Relaxed surfaces of CTi2KO2 (P63/mmc)

Miller indices refer to the conventional cell with roughly a = 3.1 Å, c = 16.8 Å. A slab's termination, or an adsorbate's site, needn't be the most stable one. Unless it was free, the lattice is the bulk crystal's, which may come from another functional.

A (0001) slab (2 C, 2 K, 4 O and 4 Ti atoms), relaxed in RPBE with the first 7 atoms held:
12
Lattice="3.0898 0 0 -1.5449 2.6759 0 0 0 31.0968" pbc="T T F"
Ti 0 1.784 10.947
C 0 0 12.165
Ti 1.545 0.892 13.383
O 0 1.784 14.547
K 0 0 16.55
O 0 1.784 18.553
Ti 1.545 0.892 19.717
K 0 0 7.888
O 1.545 0.892 9.733
C 0 0 20.92
Ti 0 1.784 22.247
O 1.545 0.892 23.156

A (0001) slab with H added as an adsorbate (6 C, 1 H, 6 K, 12 O and 12 Ti atoms), relaxed in RPBE with the first 27 atoms held:
37
Lattice="0 5.3517 0 -4.6347 2.6759 0 0 0 31.0968" pbc="T T F"
O -1.545 0.892 6.69
O -3.09 3.568 6.69
O 0 3.568 6.69
Ti -3.09 1.784 7.6
Ti 0 1.784 7.6
Ti -1.545 4.46 7.6
C 0 0 8.927
C -1.545 2.676 8.927
C -3.09 5.352 8.927
Ti -1.545 0.892 10.13
Ti -3.09 3.568 10.13
Ti 0 3.568 10.13
O -3.09 1.784 11.294
O 0 1.784 11.294
O -1.545 4.46 11.294
K 0 0 13.297
K -1.545 2.676 13.297
K -3.09 5.352 13.297
O -3.09 1.784 15.3
O 0 1.784 15.3
O -1.545 4.46 15.3
Ti -1.545 0.892 16.464
Ti -3.09 3.568 16.464
Ti 0 3.568 16.464
C 0 0 17.682
C -1.545 2.676 17.682
C -3.09 5.352 17.682
Ti -3.09 1.784 18.873
Ti 0 1.784 18.88
Ti -1.545 4.46 18.873
O -1.536 0.897 20.107
O -3.099 3.573 20.107
O 0 3.557 20.107
K -1.575 2.693 21.913
K 0 5.317 21.913
K -3.06 5.369 21.913
H 0 1.784 23.627

A (0001) slab with H added as an adsorbate (6 C, 1 H, 6 K, 12 O and 12 Ti atoms), relaxed in RPBE with the first 27 atoms held:
37
Lattice="0 5.3517 0 -4.6347 2.6759 0 0 0 31.0968" pbc="T T F"
O -1.545 0.892 6.69
O -3.09 3.568 6.69
O 0 3.568 6.69
Ti -3.09 1.784 7.6
Ti 0 1.784 7.6
Ti -1.545 4.46 7.6
C 0 0 8.927
C -1.545 2.676 8.927
C -3.09 5.352 8.927
Ti -1.545 0.892 10.13
Ti -3.09 3.568 10.13
Ti 0 3.568 10.13
O -3.09 1.784 11.294
O 0 1.784 11.294
O -1.545 4.46 11.294
K 0 0 13.297
K -1.545 2.676 13.297
K -3.09 5.352 13.297
O -3.09 1.784 15.3
O 0 1.784 15.3
O -1.545 4.46 15.3
Ti -1.545 0.892 16.464
Ti -3.09 3.568 16.464
Ti 0 3.568 16.464
C 0 0 17.682
C -1.545 2.676 17.682
C -3.09 5.352 17.682
Ti 0 1.786 18.875
Ti -1.542 4.458 18.875
Ti -3.092 7.135 18.875
O -1.544 0.893 20.102
O -3.09 3.566 20.102
O -0.001 3.568 20.112
K -4.634 2.713 21.915
K -1.577 2.657 21.915
K -3.056 5.332 21.905
H -4.624 6.237 23.624

A (0001) slab with H added as an adsorbate (6 C, 1 H, 6 K, 12 O and 12 Ti atoms), relaxed in RPBE with the first 27 atoms held:
37
Lattice="0 5.3517 0 -4.6347 2.6759 0 0 0 31.0968" pbc="T T F"
K 0 0 6.638
K -1.545 2.676 6.638
K -3.09 5.352 6.638
O -1.545 0.892 8.483
O -3.09 3.568 8.483
O 0 3.568 8.483
Ti -3.09 1.784 9.697
Ti 0 1.784 9.697
Ti -1.545 4.46 9.697
C 0 0 10.915
C -1.545 2.676 10.915
C -3.09 5.352 10.915
Ti -1.545 0.892 12.133
Ti -3.09 3.568 12.133
Ti 0 3.568 12.133
O -3.09 1.784 13.297
O 0 1.784 13.297
O -1.545 4.46 13.297
K 0 0 15.3
K -1.545 2.676 15.3
K -3.09 5.352 15.3
O -3.09 1.784 17.303
O 0 1.784 17.303
O -1.545 4.46 17.303
Ti -1.545 0.892 18.467
Ti -3.09 3.568 18.467
Ti 0 3.568 18.467
C -0.009 0.005 19.685
C -1.545 2.665 19.684
C -3.08 5.357 19.684
Ti -3.175 1.833 20.934
Ti -1.545 4.361 20.934
Ti -4.55 4.509 20.934
O -3.09 3.568 21.938
O 0 3.568 21.938
O -1.545 0.892 22.087
H -1.546 0.893 23.057
